Relaxed surfaces of Sr2ThSi4O12 (P4/nbm)

Miller indices refer to the conventional cell with roughly a = 10.1 Å, c = 5.1 Å. A slab's termination, or an adsorbate's site, needn't be the most stable one. Unless it was free, the lattice is the bulk crystal's, which may come from another functional.

A (100) slab (48 O, 16 Si, 8 Sr and 4 Th atoms), relaxed in PBEsol with the first 44 atoms held:
76
Lattice="5.1049 0 0 0 10.0878 0 0 0 35.7955" pbc="T T F"
O 1.284 0.551 12.127
O 3.821 4.492 12.127
O 2.008 6.327 12.854
O 3.097 8.805 12.854
O 3.821 2.01 13.585
O 1.284 3.034 13.585
Si 2.552 7.566 13.837
Sr 0 0 14.137
Sr 0 5.044 14.137
Si 2.552 2.522 14.437
O 3.821 7.054 14.688
O 1.284 8.078 14.688
O 2.008 1.283 15.42
O 3.097 3.761 15.42
O 1.284 5.595 16.147
O 3.821 9.536 16.147
Si 2.552 0.3 16.659
Si 2.552 4.744 16.659
Th 0 7.566 16.659
O 3.821 5.595 17.171
O 1.284 9.536 17.171
O 3.097 1.283 17.898
O 2.008 3.761 17.898
O 1.284 7.054 18.629
O 3.821 8.078 18.629
Si 2.552 2.522 18.881
Sr 0 0 19.181
Sr 0 5.044 19.181
Si 2.552 7.566 19.481
O 1.284 2.01 19.732
O 3.821 3.034 19.732
O 3.097 6.327 20.464
O 2.008 8.805 20.464
O 3.821 0.551 21.191
O 1.284 4.492 21.191
Th 0 2.522 21.703
Si 2.552 5.344 21.703
Si 2.552 9.788 21.703
O 1.284 0.551 22.215
O 3.821 4.492 22.215
O 2.008 6.327 22.942
O 3.097 8.805 22.942
O 3.821 2.01 23.673
O 1.284 3.034 23.673
O 1.747 4.403 8.2
O 3.425 7.85 8.279
Sr 4.6 5.4 8.453
O 0.844 7.227 9.004
Sr 4.973 9.426 9.214
Si 2.091 3.474 9.447
Si 2.349 7.527 9.408
O 1.218 2.118 9.698
O 3.691 3.307 9.7
O 2.118 8.905 10.344
O 3.093 6.409 10.412
O 1.489 4.388 10.891
O 3.866 0.53 11.1
Th 4.999 2.5 11.534
Si 2.609 5.386 11.601
Si 2.564 9.822 11.635
Sr 0.115 5.22 24.025
Si 2.379 7.682 24.026
Sr 5.09 0.063 24.217
O 0.812 7.852 24.499
Si 2.592 2.597 24.565
O 3.31 6.542 24.983
O 3.11 8.881 25.277
O 3 3.977 25.463
O 2.345 1.35 25.676
Si 2.615 5.449 26.147
O 1.044 5.764 26.263
Si 2.446 9.936 26.422
O 0.895 9.547 26.635
Th 4.713 7.724 26.73
O 3.478 5.957 27.406
O 3.433 9.493 27.608

A (111) slab (72 O, 24 Si, 12 Sr and 6 Th atoms), relaxed in PBEsol with the first 44 atoms held:
114
Lattice="11.3059 0 0 2.305 11.0684 0 0 0 28.0936" pbc="T T F"
Sr 2.195 1.785 11.971
O 3.267 3.986 11.981
O 6.628 6.719 11.961
Sr 9.001 7.32 11.971
O 11.374 7.92 11.981
O 3.429 10.653 11.961
O 5.482 2.196 12.402
O 10.073 10.454 12.402
O 4.739 8.451 12.584
Si 10.099 1.59 13.133
Si 8.116 4.028 13.133
Si 5.598 7.125 13.133
Si 3.616 9.562 13.133
O 8.747 2.516 13.47
O 11.45 2.456 13.604
O 9.239 5.175 13.604
O 4.569 5.978 13.603
O 2.283 8.788 13.603
O 9.983 0.253 14.024
Sr 6.696 0.848 14.047
Th 4.446 3.615 14.047
O 6.784 4.187 14.024
Sr 2.195 6.382 14.047
Th 11.251 9.149 14.047
O 3.409 1.443 14.07
O 8.913 8.577 14.07
O 2.108 3.976 14.491
O 11.128 6.787 14.491
O 6.458 7.59 14.49
O 4.247 10.309 14.49
O 6.95 10.249 14.623
Si 3.293 0.106 14.961
Si 0.775 3.202 14.961
Si 10.099 5.64 14.961
Si 7.581 8.737 14.961
O 10.958 4.314 15.51
O 5.624 2.311 15.691
O 10.214 10.569 15.691
O 0.962 2.112 16.132
O 4.323 4.844 16.113
Sr 6.696 5.445 16.122
O 9.069 6.046 16.132
O 12.429 8.778 16.113
Sr 13.501 10.979 16.122
Sr 7.894 0.1 7.803
O 8.897 9.279 7.823
O 11.886 4.037 8.118
O 2.839 2.027 8.238
O 9.983 0.999 8.383
O 6.797 10.636 8.508
O 7.992 4.602 8.65
Si 1.648 2.972 8.873
Si 7.738 9.23 8.896
Si 3.322 0.574 9.045
O 6.791 7.931 9.161
O 4.3 10.757 9.266
Si 11.843 5.167 9.405
O 12.078 6.78 9.358
Sr 9.426 3.095 9.739
O 2.17 4.455 9.706
O 5.572 3.293 9.907
Th 6.62 5.311 9.909
O 10.959 10.28 9.896
O 0.87 2.128 9.971
Th 13.256 11.031 9.956
Sr 4.634 8.464 10.112
O 4.327 5.961 10.207
O 2.169 8.706 10.323
O 6.744 0.95 10.37
O 4.016 1.193 10.436
O 10.749 4.869 10.484
O 8.445 9.458 10.47
Si 5.485 1.972 10.796
Si 12.483 7.537 10.824
Si 9.68 10.528 10.838
Si 3.13 5.177 10.924
O 10.122 1.381 11.544
O 7.955 4.236 11.535
O 2.088 6.309 11.546
O 2.289 6.473 16.548
O 7.781 8.671 16.549
O 3.123 0.306 16.559
Si 3.185 5.222 17.169
Si 5.843 2.263 17.297
Si 12.579 7.614 17.269
Si 10.222 10.968 17.255
O 9.217 0.891 17.623
O 4.238 8.768 17.61
O 6.587 0.821 17.723
O 6.905 3.542 17.657
O 11.232 6.882 17.77
O 2.174 4.209 17.887
Sr 10.966 4.419 17.982
O 6.63 6.813 18.122
Th 9 7.57 18.138
Th 2.342 1.833 18.185
O 4.531 2.447 18.186
O 10.204 9.666 18.198
O 4.087 6.014 18.388
Sr 6.245 9.702 18.355
Si 3.723 7.758 18.688
O 2.096 7.857 18.736
O 8.79 5.214 18.827
O 11.049 2.199 18.933
Si 7.652 4.095 19.048
Si 9.583 1.537 19.198
Si 5.645 6.223 19.22
O 2.757 0.344 19.444
O 8.399 2.744 19.585
O 8.183 8.729 19.711
O 6.328 4.865 19.856
O 4.821 7.486 19.976
O 9.299 0.412 20.271
Sr 9.49 10.591 20.291

A (100) slab (48 O, 16 Si, 8 Sr and 4 Th atoms), relaxed in PBEsol with the first 42 atoms held:
76
Lattice="5.1049 0 0 0 10.0878 0 0 0 35.0685" pbc="T T F"
O 3.097 6.327 12.127
O 2.008 8.805 12.127
O 3.821 0.551 12.854
O 1.284 4.492 12.854
Th 0 2.522 13.366
Si 2.552 5.344 13.366
Si 2.552 9.788 13.366
O 1.284 0.551 13.878
O 3.821 4.492 13.878
O 2.008 6.327 14.605
O 3.097 8.805 14.605
O 3.821 2.01 15.336
O 1.284 3.034 15.336
Si 2.552 7.566 15.588
Sr 0 0 15.888
Sr 0 5.044 15.888
Si 2.552 2.522 16.188
O 3.821 7.054 16.439
O 1.284 8.078 16.439
O 2.008 1.283 17.171
O 3.097 3.761 17.171
O 1.284 5.595 17.898
O 3.821 9.536 17.898
Si 2.552 0.3 18.41
Si 2.552 4.744 18.41
Th 0 7.566 18.41
O 3.821 5.595 18.922
O 1.284 9.536 18.922
O 3.097 1.283 19.649
O 2.008 3.761 19.649
O 1.284 7.054 20.38
O 3.821 8.078 20.38
Si 2.552 2.522 20.631
Sr 0 0 20.932
Sr 0 5.044 20.932
Si 2.552 7.566 21.232
O 1.284 2.01 21.483
O 3.821 3.034 21.483
O 3.097 6.327 22.215
O 2.008 8.805 22.215
O 3.821 0.551 22.942
O 1.284 4.492 22.942
O 1.41 5.878 7.762
O 3.695 9.253 7.762
Si 2.575 0.225 8.268
Si 2.529 4.819 8.268
Th 0 7.566 8.422
O 3.873 5.619 8.759
O 1.232 9.513 8.759
O 3.091 1.219 9.54
O 2.013 3.824 9.54
O 1.274 7.072 10.308
O 3.831 8.059 10.308
Si 2.552 2.522 10.48
Sr 0.015 0.037 10.875
Sr 5.09 5.007 10.875
Si 2.552 7.566 11.171
O 1.278 2.035 11.334
O 3.827 3.009 11.334
Th 0 2.522 23.523
Si 2.571 5.318 23.466
Si 2.534 9.814 23.466
O 1.245 0.536 24.004
O 3.86 4.507 24.004
O 2.041 6.308 24.678
O 3.064 8.823 24.678
O 3.807 1.884 25.382
O 1.298 3.16 25.382
Si 2.552 7.566 25.633
Sr 5.06 5.22 26.218
Sr 0.045 9.912 26.218
Si 2.552 2.522 26.262
O 3.84 7.26 26.543
O 1.265 7.872 26.543
O 1.878 1.275 27.061
O 3.227 3.769 27.061

A (310) slab (96 O, 32 Si, 16 Sr and 8 Th atoms), relaxed in PBEsol with the first 56 atoms held:
152
Lattice="5.1049 0 0 0 31.9003 0 0 0 28.0563" pbc="T T F"
Si 2.552 7.462 11.815
Si 2.552 23.413 11.815
O 3.097 11.137 11.896
O 2.008 27.087 11.896
Si 2.552 15.248 12.195
Si 2.552 31.198 12.195
O 3.821 6.816 12.57
O 1.284 22.766 12.57
O 2.008 0.784 12.735
Th 0 4.785 12.707
O 2.008 8.786 12.68
Sr 0 12.76 12.707
O 3.097 16.734 12.735
Th 0 20.735 12.707
O 3.097 24.737 12.68
Sr 0 28.71 12.707
O 3.821 2.754 12.845
O 1.284 18.704 12.845
Si 2.552 10.273 13.22
Si 2.552 26.223 13.22
O 2.008 14.383 13.519
O 3.097 30.333 13.519
Si 2.552 2.108 13.6
Si 2.552 18.058 13.6
O 1.284 3.078 13.816
O 3.821 19.028 13.816
O 1.284 11.028 13.866
O 3.821 26.978 13.866
O 3.821 10.056 14.19
O 1.284 26.006 14.19
Sr 0 7.975 14.302
Sr 0 23.925 14.302
O 1.284 5.894 14.415
O 3.821 21.844 14.415
O 3.821 4.922 14.739
O 1.284 20.873 14.739
O 3.821 12.873 14.789
O 1.284 28.823 14.789
Si 2.552 13.842 15.005
Si 2.552 29.793 15.005
O 3.097 1.567 15.086
O 2.008 17.517 15.086
Si 2.552 5.677 15.385
Si 2.552 21.628 15.385
O 1.284 13.196 15.76
O 3.821 29.147 15.76
Sr 0 3.19 15.898
O 3.097 7.164 15.925
Th 0 11.165 15.898
O 3.097 15.167 15.87
Sr 0 19.14 15.898
O 2.008 23.114 15.925
Th 0 27.115 15.898
O 2.008 31.117 15.87
O 1.284 9.134 16.035
O 3.821 25.084 16.035
O 0.517 12.838 7.686
O 4.588 28.788 7.686
O 3.138 9.309 7.928
Sr 5.059 10.536 7.943
O 1.967 25.259 7.928
Sr 0.046 26.486 7.943
O 1.34 15.765 8.436
O 3.765 31.715 8.436
O 0.838 8.203 8.72
O 4.267 24.153 8.72
O 2.125 4.625 8.875
O 2.98 20.575 8.875
Si 2.218 8.89 9.143
Si 2.887 24.84 9.143
Sr 0.226 6.043 9.2
Th 5.07 14.043 9.169
Sr 4.879 21.993 9.2
Th 0.035 29.993 9.169
O 1.283 0.189 9.496
Si 2.841 0.51 9.508
O 3.822 16.139 9.496
Si 2.264 16.46 9.508
O 3.711 12.14 9.562
O 1.394 28.09 9.562
O 3.076 2.13 9.784
O 2.029 18.08 9.784
O 1.672 10.341 9.871
O 3.433 26.292 9.871
Si 2.656 3.79 10.113
Si 2.449 19.74 10.113
O 3.018 8.016 10.34
O 2.087 23.966 10.34
Si 2.451 11.668 10.427
Si 2.654 27.618 10.427
O 4.087 4.378 10.682
O 1.352 12.832 10.742
O 1.018 20.329 10.682
O 3.752 28.782 10.742
Sr 0.163 1.741 10.957
O 1.529 15.729 11.001
Sr 4.941 17.692 10.957
O 3.576 31.68 11.001
O 1.536 3.648 11.301
O 3.569 19.598 11.301
O 1.28 6.464 11.68
O 3.852 14.46 11.701
O 3.825 22.414 11.68
O 1.253 30.41 11.701
Si 2.453 0.71 16.329
Si 2.652 16.66 16.329
O 2.08 4.778 16.798
Si 2.568 8.515 16.75
O 3.025 20.728 16.798
Si 2.537 24.466 16.75
O 1.165 1.422 17.014
O 3.94 17.372 17.014
O 3.797 9.485 17.146
O 1.308 25.435 17.146
Sr 4.922 14.196 17.356
Sr 0.183 30.146 17.356
O 3.52 0.348 17.606
O 3.508 12.359 17.635
O 1.585 16.298 17.606
O 1.597 28.309 17.635
O 0.897 11.692 17.995
O 4.208 27.642 17.995
O 3.916 3.247 18.073
O 1.188 19.197 18.073
O 2.057 7.822 18.234
O 3.048 23.772 18.234
Si 2.649 4.265 18.255
Si 2.456 20.215 18.255
Si 2.258 12.303 18.66
Si 2.847 28.253 18.66
O 1.782 13.975 18.942
O 3.323 29.925 18.942
Th 0.17 1.749 19.097
O 1.525 3.498 19.13
O 3.207 5.569 19.13
Si 2.207 15.537 19.077
O 3.807 15.713 19.137
Th 4.935 17.699 19.097
O 3.579 19.448 19.13
O 1.898 21.519 19.13
Si 2.898 31.487 19.077
O 1.298 31.664 19.137
Si 3.168 7.167 19.181
Si 1.937 23.117 19.181
Sr 4.552 10.335 19.452
Sr 0.553 26.285 19.452
O 2.597 11.515 20.006
O 2.508 27.465 20.006
O 3.703 0.507 20.126
O 4.095 7.995 20.094
O 1.402 16.457 20.126
O 1.01 23.945 20.094

A (001) slab (48 O, 16 Si, 8 Sr and 4 Th atoms), relaxed in PBEsol with the first 22 atoms held:
76
Lattice="10.0878 0 0 0 10.0878 0 0 0 25.8298" pbc="T T F"
O 2.01 0.551 11.631
O 4.492 2.01 11.631
O 0.551 3.034 11.631
O 3.034 4.492 11.631
O 8.078 5.595 11.631
O 5.595 7.054 11.631
O 9.536 8.078 11.631
O 7.054 9.536 11.631
Sr 0 0 12.915
Sr 5.044 0 12.915
Th 2.522 2.522 12.915
Sr 0 5.044 12.915
Sr 5.044 5.044 12.915
Th 7.566 7.566 12.915
O 3.034 0.551 14.199
O 0.551 2.01 14.199
O 4.492 3.034 14.199
O 2.01 4.492 14.199
O 7.054 5.595 14.199
O 9.536 7.054 14.199
O 5.595 8.078 14.199
O 8.078 9.536 14.199
Sr 5.105 0.632 8.162
Sr 10.026 4.411 8.162
O 0.325 2.224 8.909
O 4.719 2.82 8.909
O 3.174 0.287 9.075
O 1.87 4.757 9.075
O 7.235 5.45 9.077
O 7.897 9.682 9.077
O 9.675 6.926 9.209
O 5.457 8.205 9.209
Th 7.566 7.566 9.582
O 3.665 6.419 9.925
O 1.379 8.713 9.925
O 6.49 1.492 10.07
O 8.641 3.552 10.07
Si 9.851 2.417 10.362
Si 5.281 2.627 10.362
Si 2.493 5.365 10.38
Si 2.551 9.766 10.38
Si 7.63 0.431 10.45
Si 7.501 4.612 10.45
Si 0.471 7.516 10.462
Si 4.573 7.616 10.462
O 8.987 1.133 11.015
O 6.144 3.911 11.015
O 1.321 6.315 11.17
O 3.723 8.817 11.17
O 3.773 6.364 14.66
O 1.271 8.767 14.66
O 6.177 1.1 14.815
O 8.955 3.943 14.815
Si 5.475 2.457 15.38
Si 9.656 2.586 15.38
Si 2.572 5.515 15.368
Si 2.472 9.617 15.368
Si 7.461 0.237 15.468
Si 7.671 4.807 15.468
Si 4.722 7.537 15.45
Si 0.322 7.595 15.45
O 8.596 1.446 15.76
O 6.535 3.598 15.76
O 1.375 6.423 15.905
O 3.669 8.709 15.905
Th 2.522 2.522 16.248
O 1.882 0.413 16.621
O 3.162 4.631 16.621
O 4.638 2.191 16.753
O 0.406 2.853 16.753
O 5.33 6.914 16.755
O 9.801 8.218 16.755
O 7.864 5.369 16.921
O 7.268 9.763 16.921
Sr 9.455 0.061 17.668
Sr 5.676 4.983 17.668
